Relaxed crystal structures

HfSnF6 (Fm-3m), relaxed in r2SCAN:
{"group": "Fm-3m", "cell": {"a": 8.804}, "sites": [["Hf", "4a", 0, 0, 0], ["Sn", "4b", 0.5, 0.5, 0.5], ["F", "24e", 0.2277, 0, 0]]}

TiSnF6 (Fm-3m), relaxed in r2SCAN:
{"group": "Fm-3m", "cell": {"a": 8.523}, "sites": [["Ti", "4a", 0, 0, 0], ["Sn", "4b", 0.5, 0.5, 0.5], ["F", "24e", 0.22, 0, 0]]}

CaTeF6 (Fm-3m), relaxed in r2SCAN:
{"group": "Fm-3m", "cell": {"a": 8.66}, "sites": [["Ca", "4a", 0, 0, 0], ["Te", "4b", 0.5, 0.5, 0.5], ["F", "24e", 0.2602, 0, 0]]}

ZnTiF6 (Fm-3m), relaxed in r2SCAN:
{"group": "Fm-3m", "cell": {"a": 7.755}, "sites": [["Ti", "4a", 0, 0, 0], ["Zn", "4b", 0.5, 0.5, 0.5], ["F", "24e", 0.2409, 0, 0]]}
